Relaxed surfaces of SrRh2Ge2 (I4/mmm)

Miller indices refer to the conventional cell with roughly a = 4.2 Å, c = 10.8 Å. A slab's termination, or an adsorbate's site, needn't be the most stable one. Unless it was free, the lattice is the bulk crystal's, which may come from another functional.

A (100) slab (8 Ge, 8 Rh and 4 Sr atoms), relaxed in RPBE with the first 10 atoms held:
20
Lattice="4.2588 0 0 0 11.0407 0 0 0 21.7882" pbc="T T F"
Ge 2.129 1.477 9.829
Rh 0 2.76 9.829
Sr 2.129 5.52 9.829
Rh 0 8.281 9.829
Ge 2.129 9.564 9.829
Sr 0 0 11.959
Rh 2.129 2.76 11.959
Ge 0 4.043 11.959
Ge 0 6.997 11.959
Rh 2.129 8.281 11.959
Ge 0 4.043 7.601
Ge 0 6.998 7.601
Sr 0 0 7.655
Rh 2.129 2.876 7.861
Rh 2.129 8.165 7.861
Rh 0 2.644 13.927
Rh 0 8.397 13.927
Sr 2.129 5.52 14.133
Ge 2.129 1.477 14.188
Ge 2.129 9.563 14.188

A (100) slab (8 Ge, 8 Rh and 4 Sr atoms), relaxed in RPBE with the first 10 atoms held:
20
Lattice="4.2588 0 0 0 11.0407 0 0 0 21.7882" pbc="T T F"
Sr 0 0 6.405
Ge 0 4.043 6.351
Ge 0 6.998 6.351
Rh 2.129 2.876 6.611
Rh 2.129 8.165 6.611
Ge 2.129 1.477 8.579
Rh 0 2.76 8.579
Sr 2.129 5.52 8.579
Rh 0 8.281 8.579
Ge 2.129 9.564 8.579
Rh 2.129 2.811 10.685
Ge 0 4.093 10.656
Ge 0 6.947 10.656
Rh 2.129 8.23 10.685
Sr 0 0 10.877
Rh 0 2.741 12.657
Rh 0 8.3 12.657
Sr 2.129 5.52 12.926
Ge 2.129 1.627 12.975
Ge 2.129 9.413 12.975

A (100) slab with CO added as an adsorbate (1 C, 16 Ge, 1 O, 16 Rh and 8 Sr atoms), relaxed in RPBE with the first 20 atoms held:
42
Lattice="8.5176 0 0 0 11.0407 0 0 0 21.7882" pbc="T T F"
Sr 0 0 6.405
Sr 4.259 0 6.405
Ge 0 4.043 6.351
Ge 4.259 4.043 6.351
Ge 0 6.998 6.351
Ge 4.259 6.998 6.351
Rh 2.129 2.876 6.611
Rh 6.388 2.876 6.611
Rh 2.129 8.165 6.611
Rh 6.388 8.165 6.611
Ge 2.129 1.477 8.579
Ge 6.388 1.477 8.579
Rh 0 2.76 8.579
Rh 4.259 2.76 8.579
Sr 2.129 5.52 8.579
Sr 6.388 5.52 8.579
Rh 0 8.281 8.579
Rh 4.259 8.281 8.579
Ge 2.129 9.564 8.579
Ge 6.388 9.564 8.579
Ge 4.261 4.103 10.645
Ge 8.515 4.109 10.64
Ge 4.26 6.925 10.649
Ge 8.515 6.928 10.639
Rh 2.127 2.834 10.681
Rh 6.39 2.829 10.673
Rh 2.156 8.213 10.681
Rh 6.36 8.216 10.679
Sr 0.004 0 10.917
Sr 4.254 0.014 10.889
Rh 8.514 8.269 12.62
Rh 4.264 2.769 12.652
Rh 8.511 2.789 12.656
Rh 4.26 8.082 12.88
Ge 6.395 9.322 12.947
Ge 6.39 1.705 12.983
Ge 2.126 1.759 13.023
Sr 2.116 5.477 12.985
Sr 6.403 5.474 12.984
Ge 2.121 9.296 12.961
C 4.277 7.416 14.606
O 4.29 6.95 15.691
